Relaxed crystal structures

K2ReH9 (P-62m), relaxed in r2SCAN:
{"group": "P-62m", "cell": {"a": 9.51, "c": 5.515}, "sites": [["K", "3f", 0.408, 0, 0], ["K", "3g", 0.7372, 0, 0.5], ["Re", "1a", 0, 0, 0], ["Re", "2d", "1/3", "2/3", 0.5], ["H", "3f", 0.8241, 0, 0], ["H", "6i", 0.127, 0, 0.2156], ["H", "6k", 0.1433, 0.5105, 0.5], ["H", "12l", 0.223, 0.6912, 0.2785]]}

K2TcH9 (P-62m), relaxed in r2SCAN:
{"group": "P-62m", "cell": {"a": 9.506, "c": 5.537}, "sites": [["K", "3f", 0.4082, 0, 0], ["K", "3g", 0.7375, 0, 0.5], ["Tc", "1a", 0, 0, 0], ["Tc", "2d", "1/3", "2/3", 0.5], ["H", "3f", 0.8261, 0, 0], ["H", "6i", 0.1262, 0, 0.2118], ["H", "6k", 0.1449, 0.5128, 0.5], ["H", "12l", 0.2245, 0.6917, 0.2819]]}

KBH4 (F-43m), relaxed in PBEsol:
{"group": "F-43m", "cell": {"a": 6.87}, "sites": [["K", "4d", 0.75, 0.75, 0.75], ["B", "4a", 0, 0, 0], ["H", "16e", 0.1037, 0.1037, 0.1037]]}

KBH4 (P63mc), relaxed in r2SCAN:
{"group": "P6_3mc", "cell": {"a": 5.151, "c": 7.099}, "sites": [["K", "2b", "1/3", "2/3", 0.38], ["B", "2b", "1/3", "2/3", -0.0415], ["H", "2b", "1/3", "2/3", 0.7863], ["H", "6c", 0.2041, 0.7959, 0.0168]]}

KBr (P63/mmc), no spin, relaxed in r2SCAN:
{"group": "P6_3/mmc", "cell": {"a": 5.621, "c": 6.556}, "sites": [["K", "2c", "1/3", "2/3", 0.25], ["Br", "2d", "1/3", "2/3", 0.75]]}

K2SiH6 (P63mc), relaxed in r2SCAN:
{"group": "P6_3mc", "cell": {"a": 5.413, "c": 8.902}, "sites": [["K", "2b", "1/3", "2/3", 0.885], ["K", "2a", 0, 0, 0.6247], ["Si", "2b", "1/3", "2/3", 0.2627], ["H", "6c", 0.1918, 0.8082, 0.3645], ["H", "6c", 0.4724, 0.5276, 0.1578]]}

KBH4 (R3m), relaxed in r2SCAN:
{"group": "R3m", "cell": {"a": 5.031, "c": 33.914}, "sites": [["K", "3a", 0, 0, 0.0877], ["K", "3a", 0, 0, 0.3077], ["K", "3a", 0, 0, 0.8653], ["B", "3a", 0, 0, -0.0022], ["B", "3a", 0, 0, 0.2202], ["B", "3a", 0, 0, 0.7777], ["H", "3a", 0, 0, 0.9616], ["H", "3a", 0, 0, 0.1841], ["H", "3a", 0, 0, 0.7416], ["H", "9b", 0.8676, 0.1324, 0.0099], ["H", "9b", 0.1323, 0.8677, 0.2324], ["H", "9b", 0.8677, 0.1323, 0.7899]]}

KBH4 (P63mc), relaxed in r2SCAN:
{"group": "P6_3mc", "cell": {"a": 4.976, "c": 15.496}, "sites": [["K", "2a", 0, 0, 0.1974], ["K", "2b", "1/3", "2/3", 0.9454], ["B", "2a", 0, 0, 0.0018], ["B", "2b", "1/3", "2/3", 0.7538], ["H", "2a", 0, 0, 0.9227], ["H", "2b", "1/3", "2/3", 0.6749], ["H", "6c", 0.8661, 0.1339, 0.0282], ["H", "6c", 0.4672, 0.5328, 0.7804]]}

KBH4 (R3m), no spin, relaxed in r2SCAN:
{"group": "R3m", "cell": {"a": 5.107, "c": 76.197}, "sites": [["K", "3a", 0, 0, 0.0399], ["K", "3a", 0, 0, 0.1351], ["K", "3a", 0, 0, 0.2295], ["K", "3a", 0, 0, 0.3239], ["K", "3a", 0, 0, 0.7546], ["K", "3a", 0, 0, 0.849], ["K", "3a", 0, 0, 0.9434], ["B", "3a", 0, 0, -0.0006], ["B", "3a", 0, 0, 0.0959], ["B", "3a", 0, 0, 0.1904], ["B", "3a", 0, 0, 0.2848], ["B", "3a", 0, 0, 0.7154], ["B", "3a", 0, 0, 0.8099], ["B", "3a", 0, 0, 0.9043], ["H", "3a", 0, 0, 0.9834], ["H", "3a", 0, 0, 0.0799], ["H", "3a", 0, 0, 0.1744], ["H", "3a", 0, 0, 0.2688], ["H", "3a", 0, 0, 0.6994], ["H", "3a", 0, 0, 0.7938], ["H", "3a", 0, 0, 0.8883], ["H", "9b", 0.8696, 0.1304, 0.0048], ["H", "9b", 0.1303, 0.8697, 0.1014], ["H", "9b", 0.1303, 0.8697, 0.1959], ["H", "9b", 0.1303, 0.8697, 0.2903], ["H", "9b", 0.8697, 0.1303, 0.7209], ["H", "9b", 0.8697, 0.1303, 0.8153], ["H", "9b", 0.8697, 0.1303, 0.9097]]}

KBH4 (R3m), relaxed in r2SCAN:
{"group": "R3m", "cell": {"a": 4.957, "c": 58.668}, "sites": [["K", "3a", 0, 0, 0.0509], ["K", "3a", 0, 0, 0.2514], ["K", "3a", 0, 0, 0.5188], ["K", "3a", 0, 0, 0.6516], ["K", "3a", 0, 0, 0.7844], ["B", "3a", 0, 0, 0.0003], ["B", "3a", 0, 0, 0.2008], ["B", "3a", 0, 0, 0.4672], ["B", "3a", 0, 0, 0.6001], ["B", "3a", 0, 0, 0.7329], ["H", "3a", 0, 0, 0.9795], ["H", "3a", 0, 0, 0.18], ["H", "3a", 0, 0, 0.4464], ["H", "3a", 0, 0, 0.5792], ["H", "3a", 0, 0, 0.712], ["H", "9b", 0.1344, 0.8656, 0.0074], ["H", "9b", 0.8656, 0.1344, 0.2079], ["H", "9b", 0.8655, 0.1345, 0.4742], ["H", "9b", 0.1344, 0.8656, 0.6071], ["H", "9b", 0.8656, 0.1344, 0.7399]]}
